Relaxed crystal structures

LiBO2 (Pca21), relaxed in r2SCAN:
{"group": "Pca2_1", "cell": {"a": 4.39, "b": 5.894, "c": 5.435}, "sites": [["Li", "4a", 0.4291, 0.3769, 0.152], ["B", "4a", 0.9279, 0.1165, 0.0473], ["O", "4a", 0.6097, 0.0787, 0.0596], ["O", "4a", 0.0287, 0.327, 0.0263]]}

(H3O)LiSeO4 (P1), relaxed in r2SCAN:
{"group": "P1", "cell": {"a": 5.359, "b": 5.12, "c": 5.304, "alpha": 63.5, "beta": 63.26, "gamma": 66.03}, "sites": [["Se", "1a", 0, 0, 0], ["O", "1a", 0.0735, 0.2464, 0.0504], ["Li", "1a", 0.2738, 0.2568, 0.2703], ["O", "1a", 0.2065, 0.9639, 0.6676], ["O", "1a", 0.6589, 0.1133, 0.0107], ["O", "1a", 0.0359, 0.6698, 0.2638], ["O", "1a", 0.5612, 0.4914, 0.5344], ["H", "1a", 0.4013, 0.6642, 0.6023], ["H", "1a", 0.6027, 0.3236, 0.7229], ["H", "1a", 0.7419, 0.5678, 0.409]]}

(H3O)LiSO4 (P1), relaxed in r2SCAN:
{"group": "P1", "cell": {"a": 5.198, "b": 5.016, "c": 5.102, "alpha": 64.01, "beta": 63.59, "gamma": 65.73}, "sites": [["S", "1a", 0, 0, 0], ["O", "1a", 0.0869, 0.2014, 0.0616], ["Li", "1a", 0.2759, 0.2622, 0.2729], ["O", "1a", 0.183, 0.9751, 0.685], ["O", "1a", 0.6804, 0.1255, 0.0148], ["O", "1a", 0.0333, 0.6881, 0.2303], ["O", "1a", 0.5547, 0.5006, 0.5283], ["H", "1a", 0.3894, 0.6751, 0.6037], ["H", "1a", 0.6085, 0.3326, 0.7174], ["H", "1a", 0.7371, 0.5819, 0.3909]]}

(H3O)LiSeO4 (Cc), relaxed in r2SCAN:
{"group": "Cc", "cell": {"a": 5.494, "b": 9.881, "c": 8.551, "beta": 93.03}, "sites": [["Se", "4a", 0, 0.8191, 0], ["O", "4a", 0.0931, 0.823, 0.1823], ["Li", "4a", 0.9884, 0.1546, 0.8913], ["O", "4a", 0.1472, 0.6991, 0.9086], ["O", "4a", 0.0598, 0.9629, 0.91], ["O", "4a", 0.7028, 0.7963, 0.9787], ["O", "4a", 0.9784, 0.4758, 0.8013], ["H", "4a", 0.0334, 0.5699, 0.8376], ["H", "4a", 0.8023, 0.4654, 0.8358], ["H", "4a", 0.08, 0.4074, 0.8647]]}

(H3O)LiSO4 (R3), relaxed in r2SCAN:
{"group": "R3", "cell": {"a": 5.495, "c": 13.604}, "sites": [["Li", "3a", 0, 0, 0], ["H", "9b", 0.0075, 0.8304, 0.4293], ["S", "3a", 0, 0, 0.7568], ["O", "3a", 0, 0, 0.4563], ["O", "3a", 0, 0, 0.8635], ["O", "9b", 0.0518, 0.599, 0.3859]]}

(H3O)LiSO4 (R3), relaxed in PBEsol:
{"group": "R3", "cell": {"a": 5.539, "c": 13.634}, "sites": [["Li", "3a", 0, 0, 0], ["H", "9b", 0.0127, 0.8311, 0.4247], ["S", "3a", 0, 0, 0.7566], ["O", "3a", 0, 0, 0.4515], ["O", "3a", 0, 0, 0.8634], ["O", "9b", 0.0537, 0.6026, 0.385]]}

Li2MoO4·H2O (P21), relaxed in PBEsol:
{"group": "P2_1", "cell": {"a": 5.841, "b": 5.096, "c": 8.578, "beta": 107.47}, "sites": [["Li", "2a", 0.0599, 0, 0.3945], ["Li", "2a", 0.1653, 0.5304, -0.0002], ["H", "2a", 0.4285, 0.8265, 0.318], ["H", "2a", 0.5006, 0.0603, 0.4488], ["Mo", "2a", 0.2295, 0.025, 0.7939], ["O", "2a", 0.0764, 0.157, 0.6007], ["O", "2a", 0.1109, 0.1638, 0.9423], ["O", "2a", 0.1772, 0.6819, 0.7887], ["O", "2a", 0.3934, 0.9086, 0.4139], ["O", "2a", 0.4633, 0.6051, 0.1642]]}

Li2WO4·H2O (P21), relaxed in PBEsol:
{"group": "P2_1", "cell": {"a": 5.865, "b": 5.111, "c": 8.586, "beta": 107.48}, "sites": [["Li", "2a", 0.058, 0, 0.3947], ["Li", "2a", 0.1628, 0.5306, -0.0006], ["H", "2a", 0.4234, 0.8237, 0.317], ["H", "2a", 0.4985, 0.057, 0.4469], ["W", "2a", 0.2318, 0.0251, 0.7945], ["O", "2a", 0.0782, 0.1584, 0.6004], ["O", "2a", 0.1122, 0.1645, 0.9436], ["O", "2a", 0.1781, 0.6807, 0.7886], ["O", "2a", 0.39, 0.9072, 0.4128], ["O", "2a", 0.4595, 0.6048, 0.1629]]}

Li2WO4·H2O (P1), relaxed in PBEsol:
{"group": "P1", "cell": {"a": 5.335, "b": 5.216, "c": 5.942, "alpha": 118.55, "beta": 89.59, "gamma": 118.79}, "sites": [["W", "1a", 0, 0, 0], ["O", "1a", 0.0329, 0.2478, 0.3454], ["O", "1a", 0.2942, 0.2548, 0.9095], ["O", "1a", 0.6515, 0.8686, 0.8208], ["O", "1a", 1.0003, 0.6234, 0.9225], ["Li", "1a", 0.2575, 0.4517, 0.7021], ["Li", "1a", 0.5976, 0.1807, 0.772], ["O", "1a", 0.4942, 0.0828, 0.4198], ["H", "1a", 0.3381, 0.8624, 0.2605], ["H", "1a", 0.687, 0.143, 0.3736]]}

Li2SeO4·H2O (P1), relaxed in r2SCAN:
{"group": "P1", "cell": {"a": 5.168, "b": 5.04, "c": 5.932, "alpha": 122.8, "beta": 86.47, "gamma": 118}, "sites": [["Se", "1a", 0, 0, 0], ["O", "1a", 0.03, 0.2632, 0.3338], ["O", "1a", 0.2787, 0.2429, 0.919], ["O", "1a", 0.6742, 0.8663, 0.8294], ["O", "1a", 0.0033, 0.6325, 0.9173], ["Li", "1a", 0.2806, 0.3969, 0.6572], ["Li", "1a", 0.608, 0.1779, 0.7873], ["O", "1a", 0.4738, 0.0719, 0.4331], ["H", "1a", 0.3321, 0.8319, 0.2668], ["H", "1a", 0.6662, 0.1556, 0.3821]]}

Li2SO4·H2O (P1), relaxed in r2SCAN:
{"group": "P1", "cell": {"a": 4.998, "b": 4.88, "c": 5.857, "alpha": 123.94, "beta": 85.85, "gamma": 117.43}, "sites": [["S", "1a", 0, 0, 0], ["O", "1a", 0.0325, 0.2411, 0.31], ["O", "1a", 0.2558, 0.23, 0.9284], ["O", "1a", 0.6964, 0.8792, 0.8501], ["O", "1a", 0.0083, 0.6552, 0.911], ["Li", "1a", 0.2771, 0.397, 0.6568], ["Li", "1a", 0.6163, 0.1972, 0.8117], ["O", "1a", 0.4748, 0.0538, 0.4422], ["H", "1a", 0.3383, 0.7921, 0.2799], ["H", "1a", 0.6668, 0.1412, 0.3833]]}

Li2WO4·H2O (P1), relaxed in r2SCAN:
{"group": "P1", "cell": {"a": 5.365, "b": 5.2, "c": 5.959, "alpha": 118.57, "beta": 89.66, "gamma": 118.86}, "sites": [["W", "1a", 0, 0, 0], ["O", "1a", 0.0443, 0.2517, 0.3458], ["O", "1a", 0.2908, 0.2519, 0.9063], ["O", "1a", 0.6514, 0.8725, 0.8283], ["O", "1a", -0.0048, 0.6188, 0.9181], ["Li", "1a", 0.2551, 0.4559, 0.7061], ["Li", "1a", 0.5958, 0.1804, 0.7752], ["O", "1a", 0.4962, 0.0735, 0.4204], ["H", "1a", 0.3446, 0.8515, 0.2648], ["H", "1a", 0.6841, 0.1362, 0.3747]]}

Li2SO4·H2O (P1), relaxed in PBEsol:
{"group": "P1", "cell": {"a": 4.977, "b": 4.899, "c": 5.932, "alpha": 125.03, "beta": 85.13, "gamma": 117.25}, "sites": [["S", "1a", 0, 0, 0], ["O", "1a", 0.022, 0.2337, 0.3109], ["O", "1a", 0.2622, 0.2459, 0.9426], ["O", "1a", 0.6977, 0.8784, 0.8472], ["O", "1a", 0.0129, 0.6523, 0.9024], ["Li", "1a", 0.2792, 0.3907, 0.6501], ["Li", "1a", 0.6186, 0.1978, 0.8115], ["O", "1a", 0.4735, 0.0439, 0.4422], ["H", "1a", 0.3461, 0.7718, 0.2785], ["H", "1a", 0.6726, 0.135, 0.3861]]}
